Relaxed structures: F-43m InSb(110) on Fd-3m MgAl2O4(110)

3 cells of InSb(110) on 2 of MgAl2O4(110), with [1-1-2] along [001]; the film is strained by +0.8% and +0.8% in the plane and −0.4% along its normal. The learned potential PET-MAD placed the film on the substrate, for up to three pairs of terminations. DFT then relaxed up to 6 Å on each side of the interface, with the rest of the substrate held and the rest of the film rigid, and the same atoms of each slab alone.

The strained slab of F-43m InSb(110) alone (30 In and 30 Sb atoms), relaxed in r2SCAN+rVV10:
60
Lattice="0 8.0617 0 -11.401 0 0 0 0 34.56" pbc="T T F"
Sb -10.848 0.3 6.706
Sb -3.246 2.987 6.705
Sb -7.048 5.673 6.706
In -2.131 0.537 7.517
In -5.93 3.224 7.516
In -9.732 5.911 7.516
In -10.025 1.446 9.184
In -2.423 4.133 9.185
In -6.225 6.821 9.184
Sb -7.181 1.437 9.268
Sb -10.98 4.124 9.266
Sb -3.381 6.811 9.269
Sb -10.961 0.134 11.536
In -2.402 0.143 11.535
In -6.203 2.83 11.535
Sb -3.36 2.821 11.536
In -10.003 5.517 11.535
Sb -7.16 5.508 11.536
In -10.003 1.486 13.833
Sb -7.16 1.477 13.833
Sb -10.961 4.164 13.833
In -2.402 4.174 13.833
In -6.203 6.861 13.833
Sb -3.36 6.852 13.833
Sb -10.961 0.134 16.131
In -2.402 0.143 16.13
In -6.203 2.83 16.13
Sb -3.36 2.821 16.131
In -10.003 5.517 16.13
Sb -7.16 5.508 16.131
In -10.003 1.486 18.428
Sb -7.16 1.477 18.428
Sb -10.961 4.164 18.428
In -2.402 4.174 18.428
In -6.203 6.861 18.428
Sb -3.36 6.852 18.428
Sb -10.961 0.134 20.726
In -2.402 0.143 20.725
In -6.203 2.83 20.725
Sb -3.36 2.821 20.726
In -10.003 5.517 20.725
Sb -7.16 5.508 20.726
In -10.003 1.486 23.022
Sb -7.16 1.477 23.023
Sb -10.961 4.164 23.023
In -2.402 4.174 23.022
In -6.203 6.861 23.022
Sb -3.36 6.852 23.023
Sb -10.982 0.092 25.292
Sb -3.381 2.78 25.292
Sb -7.182 5.467 25.292
In -2.425 0.101 25.375
In -6.226 2.788 25.375
In -10.026 5.475 25.375
In -9.733 1.877 27.044
In -2.133 4.564 27.044
In -5.933 7.252 27.044
Sb -7.05 1.639 27.854
Sb -10.85 4.326 27.854
Sb -3.249 7.013 27.854
